Relaxed structures: I-42m Zr3GeO8(101) on F-43m SiGe(110)

3 cells of Zr3GeO8(101) on 4 of SiGe(110), with [13-1] along [1-1-1]; the film is strained by +4.1% and −4.6% in the plane and +0.8% along its normal. The learned potential PET-MAD placed the film on the substrate, for up to three pairs of terminations. DFT then relaxed up to 6 Å on each side of the interface, with the rest of the substrate held and the rest of the film rigid, and the same atoms of each slab alone.

The interface (60 Ge, 8 H, 96 O, 48 Si and 36 Zr atoms), relaxed in r2SCAN+rVV10:
248
Lattice="7.8213 5.5305 0 -7.8213 5.5305 0 0 0 56" pbc="T T F"
H 0.014 0.519 6.811
H -1.949 3.64 6.781
H 1.962 3.64 6.781
H -3.897 6.05 6.811
H 0.014 6.05 6.811
H 3.924 6.05 6.811
H -1.949 9.171 6.781
H 1.962 9.171 6.781
Si 0.007 1.399 8.018
Ge -1.948 2.748 8.034
Ge 1.963 2.748 8.034
Si -3.903 6.929 8.018
Si 0.007 6.929 8.018
Si 3.918 6.929 8.018
Ge -1.948 8.278 8.034
Ge 1.963 8.278 8.034
Si -5.86 4.153 9.953
Si -1.95 4.153 9.953
Si 1.961 4.153 9.953
Si 5.872 4.153 9.953
Ge -7.814 5.533 9.954
Ge -3.903 5.533 9.954
Ge 0.007 5.533 9.954
Ge 3.918 5.533 9.954
Si 0.003 1.384 11.906
Ge -1.952 2.767 11.908
Ge 1.959 2.766 11.908
Si -3.908 6.914 11.906
Si 0.003 6.914 11.906
Si 3.913 6.914 11.906
Ge -1.951 8.297 11.908
Ge 1.959 8.297 11.908
Ge 0 0 13.862
Si -5.866 4.148 13.862
Si -1.955 4.148 13.862
Si 1.955 4.148 13.862
Si 5.866 4.148 13.862
Ge -3.911 5.53 13.862
Ge 0 5.53 13.862
Ge 3.911 5.53 13.862
Si 0 1.383 15.817
Ge -1.955 2.765 15.817
Ge 1.955 2.765 15.817
Si -3.911 6.913 15.817
Si 0 6.913 15.817
Si 3.911 6.913 15.817
Ge -1.955 8.296 15.817
Ge 1.955 8.296 15.817
Ge 0 0 17.773
Si -5.866 4.148 17.773
Si -1.955 4.148 17.773
Si 1.955 4.148 17.773
Si 5.866 4.148 17.773
Ge -3.911 5.53 17.773
Ge 0 5.53 17.773
Ge 3.911 5.53 17.773
Si 0 1.383 19.728
Ge -1.955 2.765 19.728
Ge 1.955 2.765 19.728
Si -3.911 6.913 19.728
Si 0 6.913 19.728
Si 3.911 6.913 19.728
Ge -1.955 8.296 19.728
Ge 1.955 8.296 19.728
Ge 0 0 21.683
Si -5.866 4.148 21.683
Si -1.955 4.148 21.683
Si 1.955 4.148 21.683
Si 5.866 4.148 21.683
Ge -3.911 5.53 21.683
Ge 0 5.53 21.683
Ge 3.911 5.53 21.683
Si 0 1.383 23.639
Ge -1.955 2.765 23.639
Ge 1.955 2.765 23.639
Si -3.911 6.913 23.639
Si 0 6.913 23.639
Si 3.911 6.913 23.639
Ge -1.955 8.296 23.639
Ge 1.955 8.296 23.639
Ge 0.039 5.514 25.543
Si -5.821 4.148 25.636
Si -1.894 4.118 25.64
Si 2.002 4.151 25.571
Ge -7.777 5.543 25.595
Ge -3.849 5.523 25.622
Ge 3.961 5.523 25.555
Si -1.91 9.696 25.577
Si 0.019 6.92 27.441
Ge 1.991 2.821 27.549
Si 4.009 6.873 27.505
Ge 2.034 8.209 27.549
Si 0.132 1.304 27.612
Ge -1.856 2.734 27.63
Si -3.811 7.032 27.57
Ge -1.836 8.404 27.573
Ge -3.698 5.251 29.137
Si 1.982 4.33 29.427
Ge 0.02 5.715 29.443
Ge 4.032 5.631 29.511
Si 2.172 9.519 29.583
Si -1.791 9.782 29.573
Ge -7.553 5.61 29.703
Si -1.774 4.03 29.777
O 1.834 3.282 30.694
O -1.883 8.691 30.856
O 2.579 8.691 31.027
Zr -0.861 7.132 31.65
Zr 1.619 1.69 31.822
Zr 4.205 7.293 31.751
O -4.933 5.642 32.091
O 5.477 5.62 32.196
O 0.333 5.453 32.281
O -2.221 5.898 32.501
O 2.978 5.896 32.547
O -7.46 5.781 32.618
O 3.3 2.435 32.829
O 0.582 7.93 32.81
O -1.996 2.416 32.877
Zr 1.683 9.719 32.894
Zr -1.082 4.23 33.023
Zr 4.231 4.251 32.995
O 0.532 2.664 33.59
O 3.1 8.212 33.675
O -2.176 8.222 33.758
Zr -1.111 0.786 33.878
Zr 1.47 6.321 33.883
Zr -3.681 6.417 33.888
O -2.633 4.414 34.532
O 2.594 4.403 34.524
O -5.224 5.093 34.537
O 5.179 5.08 34.621
O 0.027 9.894 34.578
O -0.034 5.013 34.653
Ge -3.768 3.167 35.117
Ge 1.446 3.158 35.089
Ge -1.138 8.682 35.134
O 2.565 1.866 35.578
O -0.046 7.365 35.605
O 5.147 7.409 35.637
O -0.155 1.087 35.739
O -2.771 6.599 35.773
O 2.447 6.61 35.761
Zr -6.339 5.451 36.234
Zr -1.132 5.476 36.301
Zr 4.076 5.478 36.293
O 0.462 3.43 36.549
O -4.802 3.485 36.521
O -2.148 8.976 36.57
O -2.158 3.955 37.158
O 3.056 3.955 37.158
O 0.449 9.485 37.158
Zr -1.144 2.117 37.371
Zr -3.751 7.647 37.371
Zr 1.463 7.647 37.371
O -4.764 5.809 37.58
O 0.45 5.809 37.58
O 5.664 5.809 37.58
O 0.368 0.691 38.27
O -2.239 6.221 38.27
O 2.975 6.221 38.27
Zr -3.691 4.323 38.505
Zr 1.523 4.323 38.505
Zr -1.084 9.853 38.505
O -2.708 2.355 39.041
O 2.507 2.355 39.041
O -0.158 3.145 38.972
O -0.101 7.885 39.041
O -2.765 8.675 38.972
O 2.449 8.675 38.972
Ge 1.425 1.084 39.647
Ge -1.182 6.615 39.647
Ge 4.032 6.615 39.647
O -5.309 5.346 40.247
O -0.095 5.346 40.247
O 5.12 5.346 40.247
O -2.764 4.552 40.324
O 2.45 4.552 40.324
O -0.157 10.083 40.324
Zr -1.084 3.377 40.789
Zr 4.13 3.377 40.789
Zr 1.523 8.908 40.789
O 0.369 1.476 41.026
O -2.238 7.007 41.026
O 2.976 7.007 41.026
O -2.158 1.89 41.71
O -4.765 7.42 41.71
O 0.449 7.42 41.71
Zr -3.751 5.582 41.923
Zr 1.463 5.582 41.923
Zr 6.678 5.582 41.923
O -4.764 3.744 42.132
O 0.45 3.744 42.132
O -2.157 9.274 42.132
O -2.239 4.156 42.822
O 2.975 4.156 42.822
O 0.368 9.687 42.822
Zr 1.523 2.258 43.057
Zr -1.084 7.788 43.057
Zr 4.131 7.788 43.057
O -0.158 1.08 43.524
O -2.765 6.61 43.524
O 2.449 6.61 43.524
O -5.315 5.82 43.593
O -0.101 5.82 43.593
O 5.114 5.82 43.593
Ge -6.427 4.578 44.225
Ge -1.212 4.578 44.225
Ge 4.002 4.578 44.225
O -0.178 3.279 44.776
O -2.785 8.81 44.776
O 2.43 8.81 44.776
O -2.851 2.49 44.974
O 2.363 2.49 44.974
O -0.244 8.021 44.974
Zr -1.167 1.307 45.247
Zr -3.775 6.838 45.247
Zr 1.44 6.838 45.247
O -2.282 5.033 45.566
O 2.932 5.033 45.566
O 0.325 10.563 45.566
O -4.857 5.417 46.228
O 0.357 5.417 46.228
O 5.571 5.417 46.228
Zr -3.817 3.67 46.586
Zr 1.397 3.67 46.586
Zr -1.21 9.2 46.586
O 0.207 1.775 46.784
O -2.4 7.306 46.784
O 2.814 7.306 46.784
Zr -6.469 5.664 47.737
Zr -1.255 5.664 47.737
Zr 3.959 5.664 47.737
O -2.382 1.887 47.894
O -4.989 7.418 47.894
O 0.225 7.418 47.894
O -2.841 4.555 47.991
O 2.373 4.555 47.991
O -0.234 10.086 47.991
O -5.467 3.879 48.199
O -0.253 3.879 48.199
O 4.961 3.879 48.199
Ge -0.743 2.19 48.379
Ge -3.351 7.721 48.379
Ge 1.864 7.721 48.379
O 0.364 1.245 49.287
O -2.243 6.776 49.287
O 2.971 6.776 49.287

The strained slab of I-42m Zr3GeO8(101) alone (12 Ge, 96 O and 36 Zr atoms), relaxed in r2SCAN+rVV10:
144
Lattice="7.8213 5.5305 0 -7.8213 5.5305 0 0 0 32" pbc="T T F"
O 0.559 3.085 6.947
O -2.047 8.616 6.947
O 3.167 8.616 6.947
O -5.041 5.705 7.159
O 0.175 5.706 7.162
O 5.389 5.705 7.161
Zr 1.808 1.808 7.717
Zr -0.799 7.339 7.718
Zr 4.415 7.339 7.717
Zr -5.655 4.215 8.296
Zr -0.441 4.215 8.297
Zr 4.774 4.215 8.297
O -7.292 5.841 8.293
O -2.078 5.841 8.292
O 3.137 5.841 8.293
O -1.675 2.466 8.624
O -4.281 7.996 8.624
O 0.933 7.997 8.624
O 0.873 2.727 9.515
O -1.734 8.258 9.515
O 3.48 8.258 9.515
Zr -0.653 0.952 9.765
Zr -3.26 6.483 9.765
Zr 1.954 6.483 9.764
O -4.939 5.314 10.005
O 0.276 5.313 10.005
O 5.489 5.314 10.005
O -2.257 4.523 10.403
O 2.957 4.523 10.403
O 0.35 10.054 10.404
Ge -3.329 3.25 10.905
Ge 1.886 3.25 10.905
Ge -0.722 8.78 10.905
O -2.279 1.929 11.442
O -4.886 7.46 11.442
O 0.328 7.46 11.442
O 0.276 1.197 11.563
O -2.331 6.727 11.564
O 2.883 6.727 11.563
Zr -5.909 5.49 11.933
Zr -0.695 5.49 11.933
Zr 4.519 5.49 11.933
O -4.487 3.649 12.193
O 0.728 3.649 12.193
O -1.879 9.18 12.194
O -1.773 4.048 12.928
O 3.441 4.048 12.928
O 0.834 9.578 12.928
Zr -0.759 2.21 13.141
Zr -3.366 7.74 13.141
Zr 1.848 7.74 13.141
O -4.379 5.902 13.349
O 0.835 5.902 13.349
O 6.049 5.902 13.349
O 0.753 0.784 14.039
O -1.854 6.314 14.039
O 3.36 6.314 14.039
Zr -3.306 4.416 14.274
Zr 1.908 4.416 14.274
Zr -0.699 9.946 14.274
O 0.227 3.238 14.741
O -2.38 8.768 14.741
O 2.834 8.768 14.741
O -2.323 2.448 14.81
O 2.892 2.448 14.81
O 0.284 7.978 14.81
Ge -6.011 6.708 15.417
Ge -0.797 6.708 15.417
Ge 4.417 6.708 15.417
O -4.924 5.439 16.017
O 0.29 5.439 16.017
O 5.504 5.439 16.017
O -2.379 4.645 16.093
O 2.835 4.645 16.093
O 0.228 10.176 16.093
Zr -0.699 3.47 16.559
Zr 4.515 3.47 16.559
Zr 1.908 9.001 16.559
O 0.754 1.569 16.796
O -1.853 7.1 16.796
O 3.361 7.1 16.796
O -1.773 1.983 17.48
O -4.38 7.513 17.48
O 0.834 7.513 17.48
Zr -3.366 5.675 17.693
Zr 1.848 5.675 17.693
Zr 7.062 5.675 17.693
O -4.379 3.837 17.901
O 0.835 3.837 17.901
O -1.772 9.367 17.901
O -1.854 4.249 18.591
O 3.36 4.249 18.591
O 0.753 9.78 18.591
Zr -3.306 2.351 18.826
Zr 1.908 2.351 18.826
Zr -0.699 7.881 18.826
O 0.227 1.173 19.293
O -2.38 6.703 19.293
O 2.834 6.703 19.293
O -4.93 5.913 19.362
O 0.284 5.913 19.362
O 5.499 5.913 19.362
Ge -6.042 4.671 19.995
Ge -0.828 4.671 19.995
Ge 4.387 4.671 19.995
O 0.207 3.372 20.546
O -2.4 8.903 20.546
O 2.814 8.903 20.546
O -2.466 2.583 20.743
O 2.748 2.583 20.743
O 0.141 8.114 20.743
Zr -0.783 1.4 21.017
Zr -3.39 6.931 21.017
Zr 1.825 6.931 21.017
O -7.111 5.126 21.335
O -1.897 5.126 21.335
O 3.317 5.126 21.335
O -4.473 5.51 21.997
O 0.742 5.51 21.997
O 5.956 5.51 21.997
Zr -3.432 3.763 22.356
Zr 1.782 3.763 22.356
Zr -0.825 9.293 22.356
O 0.592 1.868 22.553
O -2.015 7.399 22.553
O 3.199 7.399 22.553
Zr -6.084 5.757 23.506
Zr -0.87 5.757 23.506
Zr 4.344 5.757 23.506
O -1.997 1.98 23.664
O -4.604 7.511 23.664
O 0.61 7.511 23.664
O -2.456 4.648 23.761
O 2.758 4.648 23.761
O 0.151 10.179 23.761
O -5.083 3.972 23.968
O 0.132 3.972 23.968
O 5.346 3.972 23.968
Ge -0.359 2.283 24.149
Ge -2.966 7.814 24.149
Ge 2.249 7.814 24.149
O 0.749 1.338 25.057
O -1.858 6.869 25.057
O 3.356 6.869 25.057

The interface (60 Ge, 8 H, 96 O, 48 Si and 36 Zr atoms), relaxed in r2SCAN+rVV10:
248
Lattice="7.8213 5.5305 0 -7.8213 5.5305 0 0 0 56" pbc="T T F"
H 0.014 0.519 6.916
H -1.949 3.64 6.886
H 1.962 3.64 6.886
H -3.897 6.05 6.916
H 0.014 6.05 6.916
H 3.924 6.05 6.916
H -1.949 9.171 6.886
H 1.962 9.171 6.886
Si 0.007 1.399 8.123
Ge -1.948 2.748 8.139
Ge 1.963 2.748 8.139
Si -3.903 6.929 8.123
Si 0.007 6.929 8.123
Si 3.918 6.929 8.123
Ge -1.948 8.278 8.139
Ge 1.963 8.278 8.139
Si -5.86 4.153 10.058
Si -1.95 4.153 10.058
Si 1.961 4.153 10.058
Si 5.872 4.153 10.058
Ge -7.814 5.533 10.058
Ge -3.903 5.533 10.058
Ge 0.007 5.533 10.058
Ge 3.918 5.533 10.058
Si 0.003 1.384 12.011
Ge -1.952 2.767 12.013
Ge 1.959 2.766 12.013
Si -3.908 6.914 12.011
Si 0.003 6.914 12.011
Si 3.913 6.914 12.011
Ge -1.951 8.297 12.013
Ge 1.959 8.297 12.013
Ge 0 0 13.967
Si -5.866 4.148 13.967
Si -1.955 4.148 13.967
Si 1.955 4.148 13.967
Si 5.866 4.148 13.967
Ge -3.911 5.53 13.967
Ge 0 5.53 13.967
Ge 3.911 5.53 13.967
Si 0 1.383 15.922
Ge -1.955 2.765 15.922
Ge 1.955 2.765 15.922
Si -3.911 6.913 15.922
Si 0 6.913 15.922
Si 3.911 6.913 15.922
Ge -1.955 8.296 15.922
Ge 1.955 8.296 15.922
Ge 0 0 17.878
Si -5.866 4.148 17.878
Si -1.955 4.148 17.878
Si 1.955 4.148 17.878
Si 5.866 4.148 17.878
Ge -3.911 5.53 17.878
Ge 0 5.53 17.878
Ge 3.911 5.53 17.878
Si 0 1.383 19.833
Ge -1.955 2.765 19.833
Ge 1.955 2.765 19.833
Si -3.911 6.913 19.833
Si 0 6.913 19.833
Si 3.911 6.913 19.833
Ge -1.955 8.296 19.833
Ge 1.955 8.296 19.833
Ge 0 0 21.788
Si -5.866 4.148 21.788
Si -1.955 4.148 21.788
Si 1.955 4.148 21.788
Si 5.866 4.148 21.788
Ge -3.911 5.53 21.788
Ge 0 5.53 21.788
Ge 3.911 5.53 21.788
Si 0 1.383 23.743
Ge -1.955 2.765 23.743
Ge 1.955 2.765 23.743
Si -3.911 6.913 23.743
Si 0 6.913 23.743
Si 3.911 6.913 23.743
Ge -1.955 8.296 23.743
Ge 1.955 8.296 23.743
Ge -0.003 5.49 25.641
Si 5.865 4.148 25.727
Si -1.991 4.155 25.666
Si 1.957 4.157 25.701
Ge -7.816 5.531 25.705
Ge -3.941 5.535 25.667
Si 1.959 9.652 25.735
Ge 3.91 5.552 25.77
Si 0.059 6.887 27.538
Ge -1.977 2.827 27.637
Si -3.978 6.916 27.6
Ge -1.925 8.182 27.619
Si -0.047 1.389 27.655
Ge 1.906 2.782 27.657
Si 3.905 6.923 27.814
Ge 1.934 8.35 27.781
Si -2.077 4.377 29.474
Ge 4.019 5.13 29.631
Ge -4.084 5.702 29.616
Ge -0.043 5.712 29.576
Si -1.67 9.555 29.551
Si 1.787 4.177 29.65
Ge -0.107 0.279 29.761
Si 1.804 9.639 29.859
O -2.217 3.296 30.731
O 1.583 3.332 31.141
O -1.465 8.781 31.1
O 4.586 5.489 31.547
Zr -2.143 1.691 31.795
Zr -5.04 7.16 31.829
Zr 0.021 7.324 31.869
O -6.144 5.594 32.2
O -0.916 5.573 32.422
O 1.665 5.925 32.549
O -3.62 5.806 32.684
Zr 0.472 4.132 32.806
O 6.865 5.831 32.823
Zr -5.009 4.124 32.912
Zr 5.51 4.118 32.911
O 3.85 7.647 33.039
O 3.781 2.961 33.099
O 1.119 8.48 33.244
O -1.262 2.93 33.273
O -1.435 7.728 33.411
O 1.31 2.161 33.458
Ge -2.3 6.212 33.818
Ge 2.845 6.375 33.805
Ge 0.321 0.782 33.956
O 4.041 5.158 34.37
O 1.349 4.35 34.642
O -3.919 4.156 34.685
O -6.395 5.095 34.656
O -1.28 9.817 34.73
O -1.349 5.118 34.851
Zr 3.037 3.118 35.083
Zr -2.117 3.161 35.146
O -3.432 6.77 35.193
Zr 0.423 8.703 35.194
O 1.878 6.823 35.252
O -0.697 1.251 35.369
O 1.983 1.694 36.047
O 4.557 7.197 35.986
O -0.627 7.222 36.064
Zr -4.795 5.377 36.241
Zr 0.381 5.382 36.259
Zr 5.614 5.402 36.256
O 4.564 3.539 36.413
O -0.608 3.533 36.51
O 1.96 9.061 36.52
O -3.295 3.978 37.15
O 1.919 3.978 37.15
O -0.688 9.509 37.15
Zr 0.467 2.08 37.385
Zr -2.14 7.611 37.385
Zr 3.074 7.611 37.385
O -1.214 0.902 37.852
O -6.371 5.642 37.921
O -1.157 5.642 37.921
O 4.057 5.642 37.921
O -3.822 6.433 37.852
O 1.393 6.433 37.852
Ge -2.238 4.372 38.527
Ge 2.976 4.372 38.527
Ge 0.369 9.903 38.527
O -1.151 3.104 39.128
O 4.063 3.104 39.128
O 1.456 8.634 39.128
O 1.394 2.31 39.204
O -1.213 7.84 39.204
O 4.001 7.84 39.204
Zr -4.748 6.665 39.67
Zr 0.467 6.665 39.67
Zr 5.681 6.665 39.67
O -3.294 4.764 39.907
O 1.92 4.764 39.907
O -0.687 10.294 39.907
O -5.822 5.178 40.591
O -0.608 5.178 40.591
O 4.607 5.178 40.591
Zr 0.407 3.34 40.804
Zr -2.2 8.87 40.804
Zr 3.014 8.87 40.804
O -0.607 1.501 41.012
O -3.214 7.032 41.012
O 2.001 7.032 41.012
O 1.919 1.913 41.702
O -0.688 7.444 41.702
O 4.526 7.444 41.702
Zr -7.354 5.545 41.937
Zr -2.14 5.545 41.937
Zr 3.074 5.545 41.937
O -3.821 4.367 42.404
O 1.393 4.367 42.404
O -1.214 9.898 42.404
O -1.157 3.577 42.473
O 4.057 3.577 42.473
O 1.45 9.108 42.473
Ge -2.238 2.307 43.08
Ge 2.976 2.307 43.08
Ge 0.369 7.838 43.08
O -1.151 1.039 43.68
O -3.758 6.569 43.68
O 1.456 6.569 43.68
O -6.427 5.775 43.756
O -1.213 5.775 43.756
O 4.001 5.775 43.756
Zr -4.713 4.597 44.218
Zr 0.501 4.597 44.218
Zr 5.715 4.597 44.218
O -3.38 2.729 44.367
O 1.835 2.729 44.367
O -0.773 8.259 44.367
O -0.667 3.167 45.179
O -3.274 8.698 45.179
O 1.941 8.698 45.179
Zr 0.393 1.314 45.316
Zr -2.215 6.845 45.316
Zr 3 6.845 45.316
O -3.255 5.044 45.604
O 1.959 5.044 45.604
O -0.648 10.574 45.604
O -5.996 5.545 46.409
O -0.781 5.545 46.409
O 4.433 5.545 46.409
Zr -2.084 3.648 46.586
Zr 3.131 3.648 46.586
Zr 0.523 9.179 46.586
O 1.353 2.563 46.792
O -1.255 8.094 46.792
O 3.96 8.094 46.792
O -1.101 1.551 47.251
O -3.708 7.082 47.251
O 1.506 7.082 47.251
Ge -5.033 5.981 47.878
Ge 0.181 5.981 47.878
Ge 5.396 5.981 47.878
O -1.352 3.769 48.398
O 3.863 3.769 48.398
O 1.255 9.299 48.398
Zr 0.398 2.735 48.483
O -4.091 4.627 48.508
O 1.123 4.627 48.508
O 6.337 4.627 48.508
Zr -2.209 8.266 48.483
Zr 3.005 8.266 48.483
O 1.763 1.27 49.054
O -0.844 6.8 49.054
O 4.37 6.8 49.054

The strained slab of I-42m Zr3GeO8(101) alone (12 Ge, 96 O and 36 Zr atoms), relaxed in r2SCAN+rVV10:
144
Lattice="7.8213 5.5305 0 -7.8213 5.5305 0 0 0 32" pbc="T T F"
O -3.684 3.221 7.103
O 1.531 3.221 7.102
O -1.077 8.751 7.103
O -5.763 5.486 7.531
O -0.549 5.486 7.531
O 4.665 5.487 7.531
Zr -5.125 7.308 7.812
Zr 0.089 7.308 7.812
Zr 5.303 7.309 7.812
O -3.437 5.936 8.469
O 1.777 5.936 8.468
O 6.991 5.936 8.469
Zr -4.705 4.121 8.554
Zr 0.51 4.121 8.553
Zr 5.723 4.121 8.554
O -1.268 2.976 9.012
O 3.946 2.976 9.012
O 1.339 8.507 9.011
O 1.418 2.012 9.37
O -1.189 7.543 9.37
O 4.025 7.543 9.37
Ge 0.236 0.74 9.826
Ge -2.371 6.271 9.826
Ge 2.843 6.271 9.826
O -3.811 4.329 10.47
O 1.403 4.329 10.47
O -6.415 5.114 10.459
O -1.202 5.115 10.459
O 4.013 5.115 10.459
O -1.203 9.86 10.47
Zr -2.13 3.169 10.955
Zr 3.084 3.169 10.955
Zr 0.477 8.7 10.955
O -0.769 1.296 11.17
O -3.377 6.826 11.17
O 1.838 6.826 11.17
O 1.993 1.709 11.922
O -0.614 7.24 11.922
O 4.6 7.24 11.922
Zr -4.826 5.395 12.103
Zr 0.388 5.395 12.103
Zr 5.603 5.395 12.103
O -0.617 3.554 12.313
O 4.597 3.554 12.313
O 1.99 9.085 12.313
O -3.292 3.995 13
O 1.922 3.995 13
O -0.685 9.525 13
Zr 0.47 2.096 13.235
Zr -2.137 7.627 13.235
Zr 3.077 7.627 13.235
O -1.212 0.918 13.703
O -3.819 6.449 13.703
O 1.396 6.449 13.703
O -6.368 5.659 13.771
O -1.154 5.659 13.771
O 4.06 5.659 13.771
Ge -2.236 4.388 14.378
Ge 2.979 4.388 14.378
Ge 0.372 9.919 14.378
O -1.148 3.12 14.978
O 4.066 3.12 14.978
O 1.459 8.651 14.978
O 1.397 2.326 15.055
O -1.21 7.856 15.055
O 4.004 7.856 15.055
Zr -4.745 6.681 15.52
Zr 0.469 6.681 15.52
Zr 5.684 6.681 15.52
O -3.291 4.78 15.757
O 1.923 4.78 15.757
O -0.684 10.311 15.757
O -5.819 5.194 16.441
O -0.605 5.194 16.441
O 4.609 5.194 16.441
Zr 0.41 3.356 16.654
Zr -2.197 8.886 16.654
Zr 3.017 8.886 16.654
O -0.604 1.518 16.863
O -3.211 7.048 16.863
O 2.003 7.048 16.863
O 1.922 1.93 17.552
O -0.685 7.46 17.552
O 4.529 7.46 17.552
Zr -7.351 5.562 17.787
Zr -2.137 5.562 17.787
Zr 3.077 5.562 17.787
O -1.154 3.594 18.324
O 4.06 3.594 18.324
O -3.819 4.384 18.255
O 1.396 4.384 18.255
O 1.453 9.124 18.324
O -1.212 9.914 18.255
Ge -2.236 2.323 18.93
Ge 2.979 2.324 18.93
Ge 0.372 7.854 18.93
O -1.148 1.055 19.53
O -3.755 6.586 19.53
O 1.459 6.586 19.53
O -6.425 5.791 19.607
O -1.21 5.791 19.607
O 4.004 5.791 19.607
Zr -4.71 4.613 20.068
Zr 0.504 4.613 20.068
Zr 5.718 4.613 20.068
O -3.377 2.745 20.217
O 1.837 2.745 20.217
O -0.77 8.275 20.217
O -0.664 3.183 21.029
O -3.271 8.714 21.029
O 1.944 8.714 21.029
Zr 0.396 1.331 21.166
Zr -2.212 6.861 21.166
Zr 3.003 6.861 21.166
O -3.252 5.06 21.454
O 1.962 5.06 21.454
O -0.645 10.591 21.454
O -5.993 5.561 22.259
O -0.778 5.561 22.259
O 4.436 5.561 22.259
Zr -2.081 3.665 22.437
Zr 3.133 3.665 22.437
Zr 0.526 9.195 22.437
O 1.355 2.58 22.643
O -1.252 8.11 22.643
O 3.962 8.11 22.643
O -1.099 1.567 23.102
O -3.706 7.098 23.102
O 1.509 7.098 23.102
Ge -5.03 5.997 23.728
Ge 0.184 5.997 23.728
Ge 5.399 5.997 23.728
O -1.349 3.785 24.248
O 3.865 3.785 24.248
O 1.258 9.315 24.248
Zr 0.401 2.752 24.334
Zr -2.206 8.282 24.334
Zr 3.008 8.282 24.334
O -4.088 4.643 24.359
O 1.126 4.643 24.359
O 6.34 4.643 24.359
O 1.766 1.286 24.904
O -0.841 6.816 24.904
O 4.373 6.816 24.904
